Relaxed structures from a DFT study of interstitial H near the interface of Si3N4 on the polar faces of Al0.25Ga0.75N

They can include metastable forms and reference structures, such as a clean host or a free molecule. Learned potentials proposed many of the starting structures, and made any amorphous part.

A periodic cell (Al20Ga55H22N146Si50, charge +1), relaxed in r2SCAN:
293
Lattice="11.4786 0 0 -0.4415 11.4701 0 -0.3003 -0.2072 23.7841" pbc="T T T"
H 7.274 10.332 0.012
N 10.197 1.203 0.472
N 0.022 6.631 0.496
N 9.173 4.408 0.672
N 6.991 1.984 0.773
N 3.832 2.716 0.827
N 0.748 3.525 0.827
N 6.092 5.028 0.76
N 2.136 8.919 0.808
N 10.564 9.687 0.806
N 4.304 11.084 0.772
N 1.639 0.421 0.935
N 8.301 7.372 0.904
N 5.245 8.046 0.897
N 3.114 5.795 1.012
Ga 1.823 7.044 1
N 7.468 10.428 0.998
Ga 8.742 2.494 1.234
Al 0.401 1.678 1.344
Ga 10.128 7.872 1.308
Al 9.247 10.976 1.305
Ga 6.539 0.284 1.416
Ga 3.363 0.895 1.43
Ga 5.691 3.189 1.39
Ga 10.944 4.862 1.383
Ga 7.839 5.572 1.435
Al 4.801 6.277 1.448
Al 0.828 10.203 1.407
Ga 2.564 4.06 1.453
Ga 6.994 8.641 1.532
Ga 3.924 9.344 1.492
N 8.794 2.513 3.244
N 9.232 10.94 3.224
N 0.36 1.763 3.262
N 5.668 3.322 3.35
N 10.965 4.838 3.294
N 10.093 7.856 3.269
N 0.857 10.094 3.311
N 6.536 0.211 3.363
N 3.495 0.951 3.377
N 2.585 4.033 3.391
N 7.838 5.549 3.358
N 4.857 6.328 3.36
N 6.948 8.62 3.44
N 3.911 9.332 3.412
N 1.756 7.12 3.513
Ga 1.684 0.468 3.922
Ga 10.1 1.244 3.941
Ga 7.005 2.014 3.931
Ga 9.198 4.275 3.95
Al 3.126 5.759 3.885
Ga 10.544 9.66 3.933
Ga 3.92 2.738 3.991
Ga 0.807 3.516 3.971
Al 6.114 5.049 3.975
Ga -0.135 6.587 3.986
Ga 8.319 7.349 3.974
Al 5.226 8.084 4.018
Al 2.164 8.962 4
Ga 7.461 10.44 3.968
Ga 4.362 11.161 4.037
H 1.819 7.064 4.535
N 2.998 5.854 5.832
N 1.697 0.465 5.889
N 10.102 1.231 5.89
N 6.992 1.961 5.898
N 3.9 2.755 5.927
N 0.779 3.55 5.917
N 9.259 4.304 5.895
N 6.112 5.046 5.855
N -0.023 6.565 5.936
N 8.341 7.364 5.905
N 5.195 8.133 5.89
N 2.168 8.857 5.9
N 10.54 9.655 5.878
N 7.426 10.459 5.916
N 4.373 11.133 5.983
Al 6.554 0.217 6.537
Ga 8.766 2.501 6.517
Ga 5.675 3.261 6.54
Ga 2.573 4.054 6.529
Al 10.986 4.803 6.53
Ga 7.879 5.561 6.502
Ga 4.781 6.324 6.523
Ga 10.113 7.882 6.543
Ga 6.982 8.648 6.51
Al 3.903 9.372 6.536
Ga 9.213 10.921 6.547
Ga 3.457 0.968 6.571
Ga 0.387 1.741 6.565
Al 1.724 7.102 6.568
Ga 0.83 10.155 6.564
N 6.54 0.218 8.435
N 10.996 4.794 8.42
N 7.831 5.556 8.432
N 1.729 7.098 8.418
N 6.948 8.627 8.448
N 3.925 9.331 8.418
N 3.425 1.004 8.527
N 0.421 1.703 8.529
N 8.761 2.504 8.454
N 5.634 3.286 8.491
N 2.614 4.01 8.483
N 4.829 6.317 8.476
N 10.11 7.913 8.477
N 0.849 10.194 8.527
N 9.216 10.916 8.494
Ga 9.202 4.313 9.036
Ga -0.046 6.602 9.049
Ga 8.316 7.362 9.023
Al 5.225 8.093 9.039
Ga 10.09 1.238 9.117
Ga 6.984 2 9.099
Al 3.902 2.758 9.11
Ga 0.845 3.519 9.143
Al 6.112 5.034 9.056
Ga 3.031 5.81 9.111
Ga 2.16 8.87 9.136
Ga 7.431 10.411 9.091
Ga 4.314 11.138 9.074
Al 1.721 0.458 9.178
Ga 10.56 9.697 9.203
N 6.131 5.002 10.946
N 8.345 7.383 10.927
N 5.212 8.088 10.921
N 3.905 2.766 11.005
N 9.196 4.314 10.955
N 2.968 5.841 11.048
N -0.017 6.643 10.961
N 7.433 10.412 11.048
N 4.264 11.051 11.009
N 1.689 0.455 11.098
N 10.07 1.297 11.057
N 7.041 1.982 11.065
N 0.82 3.496 11.136
N 2.182 8.809 11.092
N 10.56 9.757 11.214
Ga 10.967 4.865 11.539
Ga 6.467 0.169 11.595
Al 8.787 2.58 11.585
Ga 5.672 3.23 11.638
Ga 7.862 5.621 11.589
Ga 4.788 6.273 11.566
Ga 10.098 7.903 11.612
Ga 6.984 8.598 11.57
Al 3.932 9.27 11.619
Ga 3.477 0.97 11.718
Al 0.353 1.707 11.662
Al 1.672 7.071 11.686
Ga 2.606 4.056 11.792
Ga 9.131 11.028 11.767
Ga 0.944 10.12 11.881
H 0.226 1.506 13.238
H 3.717 1.126 13.294
N 6.092 0.008 13.423
N 8.941 2.945 13.39
N 10.791 5.201 13.46
N 8.073 5.771 13.502
N 5.008 6.11 13.459
N 9.991 7.82 13.501
N 6.978 8.284 13.454
N 1.393 7.151 13.554
N 4.057 8.694 13.563
N 5.576 3.142 13.729
N 2.952 4.275 13.662
N 9.021 -0.004 13.804
N 1.572 9.832 13.819
H 6.548 3.393 13.947
H -0.019 4.534 13.881
Si 9.145 4.566 13.941
Si 8.394 7.416 14.01
Si 5.487 7.619 14.048
H 4.26 9.628 13.96
Si -0.215 6.842 14.12
Si 4.555 4.656 14.216
H 0.44 2.649 14.299
Si 2.381 8.343 14.321
H 9.32 10.971 14.358
Si 5.604 1.343 14.45
Si 6.956 11.182 14.486
Si 8.836 1.722 14.57
N 0.548 3.388 15.007
N 7.258 1.383 15.149
Si 2.17 3.896 15.123
Si 0.891 10.604 15.112
N 1.521 0.806 15.379
N 10.665 10.647 15.535
N 9.198 4.319 15.609
N 3.368 2.737 15.711
N 8.462 7.859 15.716
N 4.655 0.463 15.771
N 10.091 1.835 15.774
N 5.686 7.653 15.759
N 6.585 10.176 15.79
N 4.709 4.835 15.948
N -0.386 6.792 15.872
Si 10.613 3.456 16.031
N 2.803 8.046 16.011
Si -0.105 0.807 16.137
Si 3.02 1.175 16.142
H 9.04 5.114 16.214
N 1.948 5.252 16.248
Si 7.032 8.588 16.295
Si 9.802 7.585 16.749
Si 4.538 3.344 16.841
Si 4.367 7.929 16.75
N 1.279 10.023 16.753
Si 5.264 10.863 16.777
H 6.422 2.065 16.927
Si 0.497 5.75 17.003
Si 3.441 5.393 17.053
Si -0.372 10.197 17.154
N 4.242 9.575 17.391
N 11.07 4.208 17.473
Si 2.506 9.167 17.451
N 5.696 2.365 17.584
H 6.803 6.038 17.684
N 2.594 1.347 17.793
N 10.297 8.914 17.799
N -0.15 0.313 17.865
N 9.391 6.433 17.94
N 6.852 0.118 18.033
N 4.05 6.701 17.955
N 7.079 8.765 18.009
N 3.491 4.004 18.058
H 2.026 0.614 18.191
N 0.6 6.744 18.443
H 8.75 2.136 18.486
Si 7.919 5.988 18.641
Si 7.369 10.357 18.735
Si 2.663 2.731 18.788
Si 10.057 3.884 18.908
Si 5.918 1.272 19.007
N 9.635 2.203 18.985
N 8.349 4.427 19.197
Si 10.559 6.511 19.218
N 2.103 8.848 19.193
Si 10.354 0.681 19.274
N 8.973 10.667 19.368
Si 10.107 9.294 19.5
Si 6.49 8.125 19.566
Si 4.269 6.278 19.672
N 4.973 -0.064 19.814
N 1.283 3.024 19.816
Si 1.602 7.266 19.784
N 10.923 4.98 19.937
N 3.788 2.31 19.993
N 5.419 4.905 20.023
N 2.558 5.858 20.132
N 7.485 6.859 20.094
N 4.885 7.924 20.128
N 6.386 2.475 20.232
N 9.894 7.766 20.174
N 6.632 9.752 20.173
Si 7.1 4.041 20.286
N 2.136 0.315 20.366
Si 1.712 10.061 20.436
Si 1.124 4.651 20.455
N -0.032 9.881 20.465
Si 3.768 0.746 20.646
Si 4.883 3.373 20.608
Si 4.775 9.733 20.656
Si 1.121 1.593 20.901
N 10.982 0.933 20.997
H -0.392 10.697 20.977
Si 8.674 7.373 21.309
N 0.697 7.367 21.418
H 0.168 8.24 21.381
N 3.129 9.869 21.541
Si 7.255 10.089 21.768
N 8.362 0.278 22.016
N 7.336 4.312 22.032
N 0.767 4.83 22.178
N 9.517 6.019 22.2
N 8.196 8.739 22.181
H 7.558 0.825 22.345
N 4.068 0.942 22.329
N 4.497 3.654 22.269
N 5.527 10.143 22.265
Si 9.802 1.251 22.361
N 1.66 2.296 22.391
N 10.101 3.034 22.374
H 5.467 6.146 22.395
Si -0.209 6.227 22.437
Si 8.943 4.394 22.677
Si 5.761 4.751 22.785
Si 4.048 10.83 22.802
Si 3.418 2.413 22.886
Si 0.361 3.346 22.882
H 1.93 8.818 23.573
H 10.21 9.464 23.566
H 7.938 7.33 23.677
H 4.982 7.908 23.661

A periodic cell (Al20Ga55H22N146Si50, charge -1), relaxed in r2SCAN:
293
Lattice="11.4786 0 0 -0.4415 11.4701 0 -0.3003 -0.2072 23.7841" pbc="T T T"
H 7.31 10.302 0.018
N 10.203 1.189 0.467
N 0.046 6.624 0.55
N 7.008 1.957 0.72
N 9.159 4.405 0.683
N 6.085 5.025 0.746
N 3.831 2.716 0.818
N 0.73 3.513 0.824
N 10.57 9.671 0.83
N 4.302 11.089 0.777
N 1.644 0.411 0.949
N 3.106 5.804 0.875
N 8.305 7.354 0.935
N 5.252 8.073 0.857
N 2.129 8.887 0.856
N 7.481 10.415 1.005
Ga 8.739 2.491 1.242
Ga 10.143 7.845 1.349
Al 9.26 10.96 1.32
Ga 6.546 0.274 1.416
Al 0.408 1.672 1.355
Ga 5.706 3.169 1.362
Ga 2.57 4.109 1.429
Ga 10.94 4.865 1.407
Al 4.76 6.3 1.402
Ga 1.812 7.028 1.41
Al 0.85 10.182 1.425
Ga 3.362 0.912 1.462
Ga 7.809 5.557 1.481
Ga 6.988 8.625 1.543
Ga 3.907 9.336 1.498
N 8.8 2.505 3.247
N 9.236 10.93 3.235
N 0.349 1.736 3.269
N 5.716 3.259 3.284
N 2.491 4.037 3.338
N 10.931 4.844 3.316
N 4.849 6.436 3.275
N 10.106 7.828 3.305
N 0.869 10.067 3.333
N 6.538 0.194 3.364
N 3.494 0.991 3.4
N 7.765 5.529 3.397
N 1.776 7.073 3.398
N 3.898 9.349 3.422
N 6.965 8.624 3.451
Ga 1.699 0.45 3.921
Ga 10.099 1.234 3.942
Ga 7.008 2.001 3.918
Ga 0.775 3.511 3.949
Ga 10.554 9.638 3.932
Ga 3.921 2.86 3.999
Ga 9.162 4.292 3.954
Al 5.923 5.026 4.008
Al 3.158 5.731 3.986
Ga -0.006 6.595 3.993
Ga 8.317 7.316 3.978
Al 5.223 8.105 3.995
Al 2.15 8.834 3.998
Ga 7.464 10.431 3.967
Ga 4.339 11.171 4.03
H 4.347 4.607 4.597
N 1.689 0.461 5.899
N 10.096 1.229 5.899
N 6.986 1.961 5.901
N 0.777 3.546 5.918
N 9.26 4.298 5.909
N 6.15 5.061 5.915
N 2.967 5.879 5.924
N 8.339 7.368 5.92
N 5.191 8.13 5.888
N 2.161 8.861 5.907
N 10.536 9.655 5.888
N 7.422 10.459 5.925
N 3.887 2.726 5.964
N -0.038 6.563 5.953
N 4.371 11.128 5.99
Al 6.545 0.218 6.528
Ga 8.758 2.503 6.51
Ga 5.663 3.272 6.532
Ga 2.577 4.058 6.526
Al 10.987 4.802 6.52
Ga 7.892 5.564 6.51
Ga 4.773 6.315 6.527
Al 1.704 7.114 6.513
Ga 10.11 7.877 6.529
Ga 6.973 8.642 6.499
Al 3.895 9.365 6.52
Ga 0.831 10.151 6.548
Ga 9.21 10.918 6.541
Ga 3.451 0.958 6.567
Ga 0.387 1.744 6.554
N 6.536 0.218 8.439
N 10.993 4.793 8.425
N 1.714 7.111 8.406
N 3.921 9.331 8.418
N 3.419 0.998 8.541
N 0.417 1.704 8.536
N 8.757 2.505 8.46
N 5.632 3.285 8.504
N 2.608 4.009 8.499
N 7.838 5.561 8.455
N 4.828 6.322 8.496
N 10.104 7.917 8.48
N 6.943 8.629 8.452
N 0.844 10.198 8.531
N 9.211 10.918 8.499
Ga 9.203 4.314 9.033
Al 6.111 5.037 9.048
Ga -0.046 6.607 9.033
Ga 8.315 7.366 9.019
Al 5.221 8.094 9.033
Ga 10.087 1.239 9.108
Ga 6.979 2.001 9.091
Al 3.898 2.758 9.101
Ga 0.842 3.52 9.134
Ga 3.017 5.822 9.086
Ga 2.151 8.867 9.119
Ga 7.426 10.41 9.08
Ga 4.308 11.136 9.064
Al 1.716 0.458 9.174
Ga 10.559 9.696 9.188
N 6.128 5.005 10.949
N 8.342 7.388 10.932
N 5.209 8.093 10.924
N 3.901 2.768 11.008
N 9.194 4.314 10.961
N 2.961 5.846 11.043
N -0.023 6.646 10.96
N 7.43 10.413 11.047
N 4.261 11.051 11.01
N 1.687 0.46 11.108
N 10.067 1.298 11.058
N 7.038 1.981 11.069
N 0.814 3.498 11.141
N 2.177 8.812 11.091
N 10.557 9.759 11.216
Ga 10.964 4.869 11.531
Ga 6.464 0.168 11.588
Al 8.784 2.58 11.581
Ga 5.67 3.234 11.627
Ga 7.86 5.624 11.581
Ga 4.78 6.276 11.553
Ga 10.095 7.905 11.607
Ga 6.98 8.601 11.566
Al 3.926 9.272 11.611
Ga 3.48 0.974 11.708
Al 0.348 1.712 11.659
Al 1.666 7.074 11.678
Ga 2.601 4.062 11.78
Ga 9.129 11.028 11.753
Ga 0.94 10.121 11.872
H 0.217 1.514 13.237
H 3.761 1.137 13.296
N 6.086 -0.002 13.42
N 8.935 2.946 13.39
N 10.786 5.204 13.459
N 8.068 5.774 13.502
N 5 6.112 13.455
N 9.986 7.822 13.502
N 6.973 8.285 13.456
N 1.387 7.153 13.553
N 4.051 8.695 13.563
N 5.567 3.145 13.726
N 2.944 4.277 13.658
N 9.012 -0.002 13.807
N 1.568 9.833 13.822
H 6.54 3.392 13.947
H -0.024 4.537 13.877
Si 9.14 4.567 13.937
Si 8.388 7.418 14.009
Si 5.482 7.62 14.045
H 4.255 9.629 13.957
Si -0.221 6.844 14.12
Si 4.547 4.657 14.209
H 0.434 2.649 14.293
Si 2.376 8.344 14.319
Si 5.58 1.336 14.433
H 9.311 10.973 14.356
Si 6.946 11.184 14.486
Si 8.824 1.721 14.567
N 0.542 3.386 15.004
N 7.242 1.385 15.139
Si 2.163 3.899 15.118
Si 0.885 10.602 15.114
N 1.512 0.804 15.376
N 10.659 10.645 15.537
N 9.192 4.321 15.606
N 3.358 2.736 15.705
N 8.456 7.858 15.718
N 4.643 0.457 15.767
N 10.082 1.835 15.771
N 5.679 7.654 15.758
N 6.578 10.177 15.79
N 4.698 4.836 15.943
N -0.391 6.794 15.873
Si 10.606 3.456 16.028
N 2.796 8.045 16.01
Si -0.114 0.806 16.138
Si 3.01 1.175 16.141
H 9.038 5.115 16.212
N 1.939 5.253 16.246
Si 7.026 8.589 16.298
Si 4.528 3.344 16.835
Si 9.797 7.585 16.754
Si 4.361 7.927 16.75
N 1.274 10.022 16.756
Si 5.257 10.864 16.779
H 6.412 2.063 16.917
Si 0.49 5.751 17.008
Si 3.433 5.394 17.052
Si -0.377 10.199 17.159
N 4.234 9.574 17.387
N 11.065 4.208 17.468
Si 2.498 9.162 17.457
N 5.685 2.364 17.574
H 6.805 6.049 17.691
N 2.579 1.352 17.787
N 10.29 8.916 17.799
N -0.158 0.316 17.864
N 9.391 6.434 17.945
N 6.843 0.122 18.031
N 3.481 4.003 18.049
N 4.044 6.7 17.952
N 7.074 8.767 18.011
H 2.027 0.614 18.197
N 0.597 6.745 18.445
H 8.732 2.137 18.506
Si 7.919 5.992 18.65
Si 7.36 10.36 18.738
Si 2.659 2.732 18.79
Si 10.05 3.885 18.906
Si 5.902 1.278 19.008
N 9.632 2.204 18.976
N 8.344 4.426 19.189
Si 10.559 6.509 19.231
N 2.096 8.845 19.193
Si 10.349 0.684 19.282
N 8.967 10.67 19.363
Si 10.099 9.294 19.504
Si 6.493 8.124 19.578
Si 4.266 6.275 19.676
N 4.966 -0.066 19.803
N 1.287 3.026 19.819
Si 1.596 7.264 19.802
N 10.918 4.974 19.931
N 3.807 2.298 19.966
N 5.417 4.901 20.004
N 2.556 5.856 20.129
N 7.491 6.861 20.103
N 4.884 7.922 20.125
N 6.392 2.476 20.223
N 9.891 7.768 20.175
N 6.629 9.754 20.174
Si 7.104 4.042 20.293
N 2.13 0.317 20.357
Si 1.708 10.062 20.439
Si 1.112 4.65 20.473
N -0.038 9.887 20.456
Si 3.763 0.739 20.646
Si 4.886 3.37 20.604
Si 4.77 9.739 20.66
Si 1.115 1.594 20.907
N 10.976 0.933 20.994
H -0.397 10.704 20.969
Si 8.688 7.371 21.332
N 0.698 7.364 21.419
H 0.156 8.227 21.38
N 3.127 9.88 21.529
Si 7.248 10.097 21.775
N 8.355 0.282 22.017
N 7.34 4.325 22.024
N 0.759 4.822 22.18
N 9.541 6.029 22.222
N 8.196 8.749 22.172
N 4.062 0.943 22.32
N 4.497 3.648 22.253
N 5.518 10.151 22.258
H 7.564 0.814 22.406
Si 9.795 1.252 22.383
N 1.654 2.293 22.388
N 10.088 3.032 22.37
H 5.459 6.139 22.371
Si -0.165 6.239 22.52
Si 8.943 4.403 22.697
Si 5.755 4.754 22.789
Si 4.04 10.835 22.817
Si 3.413 2.413 22.893
Si 0.351 3.343 22.894
H 4.993 7.979 23.626
H 1.9 8.644 23.619
H 10.223 9.44 23.589
H 7.946 7.281 23.707

A periodic cell (Al20Ga55H22N146Si50, charge -1), relaxed in r2SCAN:
293
Lattice="11.4786 0 0 -0.4415 11.4701 0 -0.3003 -0.2072 23.7841" pbc="T T T"
H 7.28 10.32 0.013
N 10.185 1.198 0.441
N 0.051 6.636 0.54
N 9.181 4.41 0.681
N 6.978 1.988 0.781
N 3.829 2.727 0.82
N 0.757 3.529 0.817
N 6.095 5.028 0.773
N 10.574 9.688 0.834
N 4.317 11.075 0.758
N 1.64 0.425 0.885
N 3.117 5.847 0.872
N 8.316 7.373 0.926
N 5.258 8.054 0.907
N 2.128 8.921 0.851
N 7.474 10.428 0.998
Ga 8.73 2.503 1.249
Al 0.396 1.675 1.316
Ga 10.155 7.862 1.345
Al 9.255 10.971 1.315
Ga 6.539 0.283 1.427
Ga 3.36 0.89 1.412
Ga 5.672 3.188 1.427
Ga 2.59 4.142 1.423
Ga 10.967 4.86 1.424
Al 4.768 6.283 1.441
Ga 1.805 7.066 1.371
Al 0.849 10.219 1.439
Ga 7.842 5.572 1.456
Ga 6.999 8.638 1.546
Ga 3.909 9.338 1.498
N 0.266 1.734 3.181
N 9.222 10.924 3.232
N 3.558 0.904 3.317
N 8.761 2.523 3.255
N 2.599 4.157 3.336
N 10.99 4.827 3.329
N 10.118 7.847 3.301
N 0.877 10.129 3.342
N 6.551 0.202 3.373
N 5.627 3.317 3.375
N 7.828 5.545 3.376
N 4.835 6.341 3.364
N 1.741 7.142 3.368
N 3.911 9.311 3.422
N 6.958 8.612 3.453
Ga 10.073 1.242 3.921
Ga 6.972 2.024 3.935
Al 3.049 5.864 3.922
Ga 10.574 9.668 3.931
Ga 1.713 0.578 3.966
Ga 3.791 2.733 4.008
Ga 0.907 3.421 3.998
Ga 9.224 4.284 3.951
Al 6.078 5.047 3.972
Ga -0.018 6.593 3.988
Ga 8.345 7.341 3.976
Al 5.227 8.078 4.013
Al 2.135 8.888 3.996
Ga 7.467 10.431 3.971
Ga 4.366 11.134 4.021
H 2.093 2.226 4.599
N 10.106 1.233 5.889
N 6.998 1.961 5.911
N 9.248 4.308 5.909
N 6.11 5.052 5.863
N 3.002 5.847 5.854
N -0.03 6.57 5.949
N 8.337 7.364 5.916
N 5.197 8.133 5.897
N 2.17 8.847 5.905
N 10.535 9.651 5.889
N 7.428 10.459 5.928
N 1.687 0.412 5.963
N 3.931 2.764 5.973
N 0.748 3.579 5.979
N 4.374 11.133 5.985
Al 6.55 0.218 6.529
Ga 8.773 2.502 6.508
Ga 5.686 3.267 6.541
Ga 2.567 4.045 6.525
Al 10.97 4.822 6.536
Ga 7.872 5.562 6.494
Ga 4.775 6.322 6.517
Al 1.724 7.095 6.492
Ga 10.114 7.879 6.528
Ga 6.981 8.648 6.503
Al 3.896 9.371 6.521
Ga 9.221 10.925 6.538
Ga 3.451 0.971 6.565
Ga 0.402 1.745 6.56
Ga 0.831 10.123 6.571
N 6.541 0.219 8.44
N 10.984 4.806 8.439
N 7.827 5.56 8.437
N 1.729 7.098 8.388
N 3.925 9.332 8.417
N 3.429 1.004 8.541
N 0.421 1.704 8.547
N 8.764 2.506 8.459
N 5.644 3.291 8.51
N 2.615 4.012 8.498
N 4.83 6.32 8.482
N 10.107 7.917 8.479
N 6.949 8.629 8.452
N 9.217 10.92 8.498
N 0.848 10.183 8.552
Ga 9.197 4.317 9.032
Ga -0.037 6.612 9.031
Ga 8.318 7.364 9.014
Al 5.225 8.095 9.028
Ga 10.093 1.241 9.111
Ga 6.988 2.002 9.092
Al 3.905 2.761 9.101
Ga 0.841 3.524 9.128
Al 6.111 5.039 9.053
Ga 3.024 5.817 9.09
Ga 2.159 8.857 9.119
Ga 7.433 10.412 9.079
Ga 4.313 11.138 9.063
Al 1.723 0.455 9.171
Ga 10.56 9.695 9.194
N 6.132 5.01 10.95
N 8.347 7.386 10.927
N 5.215 8.093 10.919
N 3.907 2.771 11.008
N 9.194 4.317 10.96
N 2.968 5.848 11.043
N -0.014 6.651 10.958
N 7.436 10.414 11.046
N 4.268 11.052 11.01
N 1.697 0.461 11.11
N 10.072 1.3 11.061
N 7.044 1.983 11.07
N 0.82 3.502 11.138
N 2.186 8.809 11.091
N 10.56 9.761 11.22
Ga 10.969 4.872 11.524
Ga 6.471 0.168 11.587
Al 8.789 2.582 11.582
Ga 5.676 3.236 11.628
Ga 7.863 5.626 11.584
Ga 4.785 6.279 11.555
Ga 10.101 7.907 11.605
Ga 6.987 8.601 11.562
Al 3.933 9.272 11.609
Ga 3.489 0.976 11.707
Al 0.356 1.714 11.655
Al 1.673 7.075 11.68
Ga 2.605 4.063 11.779
Ga 9.134 11.03 11.756
Ga 0.948 10.122 11.868
H 0.226 1.521 13.235
H 3.787 1.146 13.297
N 6.093 -0.003 13.418
N 8.941 2.95 13.389
N 10.792 5.206 13.455
N 8.074 5.776 13.502
N 5.006 6.115 13.455
N 9.993 7.822 13.499
N 6.98 8.287 13.451
N 1.395 7.155 13.553
N 4.06 8.697 13.56
N 5.575 3.149 13.724
N 2.951 4.28 13.657
N 9.019 0.002 13.807
N 1.578 9.836 13.819
H 6.547 3.395 13.947
H -0.017 4.539 13.87
Si 9.147 4.57 13.935
Si 8.396 7.42 14.007
Si 5.49 7.623 14.043
H 4.264 9.632 13.953
Si -0.213 6.845 14.117
Si 4.555 4.66 14.208
H 0.44 2.655 14.289
Si 2.384 8.348 14.318
Si 5.581 1.338 14.427
H 9.318 10.976 14.356
Si 6.953 11.188 14.484
Si 8.83 1.725 14.566
N 0.55 3.39 15.002
N 7.247 1.389 15.135
Si 2.171 3.901 15.117
Si 0.895 10.607 15.11
N 1.522 0.81 15.373
N 10.669 10.65 15.532
N 9.2 4.324 15.604
N 3.368 2.74 15.704
N 8.465 7.862 15.714
N 4.651 0.461 15.766
N 10.089 1.839 15.769
N 5.688 7.658 15.755
N 6.586 10.18 15.788
N 4.708 4.839 15.941
N -0.383 6.796 15.87
Si 10.614 3.46 16.026
N 2.806 8.049 16.008
Si -0.104 0.811 16.134
Si 3.02 1.18 16.141
H 9.046 5.119 16.21
N 1.949 5.256 16.245
Si 7.035 8.592 16.294
Si 4.37 7.932 16.748
Si 4.538 3.348 16.833
Si 9.805 7.589 16.75
N 1.285 10.028 16.751
Si 5.266 10.868 16.777
H 6.42 2.065 16.913
Si 0.499 5.754 17.005
Si 3.443 5.398 17.05
Si -0.367 10.204 17.153
N 4.244 9.578 17.386
N 11.072 4.212 17.465
Si 2.507 9.167 17.453
N 5.698 2.369 17.572
H 6.813 6.05 17.691
N 2.592 1.356 17.787
N 10.301 8.92 17.793
N -0.146 0.321 17.859
N 9.398 6.438 17.941
N 4.055 6.704 17.949
N 6.855 0.126 18.027
N 3.493 4.008 18.048
N 7.085 8.77 18.005
H 2.036 0.62 18.196
N 0.606 6.75 18.441
H 8.743 2.142 18.497
Si 7.928 5.995 18.649
Si 7.372 10.364 18.731
Si 2.67 2.738 18.79
Si 10.06 3.889 18.906
Si 5.917 1.284 19.005
N 9.64 2.209 18.971
N 8.354 4.431 19.194
Si 10.568 6.515 19.226
N 2.105 8.851 19.186
Si 10.36 0.689 19.277
N 8.978 10.675 19.355
Si 10.11 9.3 19.497
Si 6.504 8.128 19.572
Si 4.276 6.281 19.673
N 4.978 -0.055 19.8
N 1.293 3.033 19.811
Si 1.605 7.271 19.796
N 10.927 4.98 19.928
N 3.812 2.309 19.974
N 5.427 4.909 20.008
N 2.566 5.863 20.124
N 7.501 6.866 20.101
N 4.895 7.927 20.119
N 6.401 2.484 20.224
N 9.901 7.775 20.17
N 6.64 9.758 20.166
Si 7.113 4.05 20.298
N 2.141 0.324 20.356
N -0.028 9.894 20.448
Si 1.719 10.069 20.432
Si 1.123 4.657 20.466
Si 3.774 0.748 20.646
Si 4.895 3.378 20.607
Si 4.782 9.743 20.65
Si 1.124 1.601 20.903
N 10.985 0.94 20.989
H -0.387 10.709 20.964
Si 8.698 7.378 21.327
N 0.706 7.373 21.412
H 0.166 8.237 21.372
N 3.14 9.884 21.519
Si 7.26 10.102 21.766
N 8.356 0.294 21.986
N 7.351 4.325 22.035
N 0.773 4.836 22.174
N 9.55 6.036 22.216
N 8.208 8.756 22.167
N 5.531 10.152 22.247
H 7.552 0.836 22.326
N 4.075 0.946 22.321
N 4.512 3.653 22.26
Si 9.796 1.262 22.372
N 1.671 2.308 22.377
N 10.106 3.043 22.362
H 5.479 6.137 22.394
Si -0.157 6.248 22.512
Si 8.962 4.409 22.695
Si 5.768 4.749 22.808
Si 4.055 10.832 22.805
Si 3.426 2.419 22.893
Si 0.37 3.357 22.888
H 1.897 8.707 23.613
H 10.244 9.464 23.593
H 7.96 7.316 23.699
H 4.985 7.908 23.671
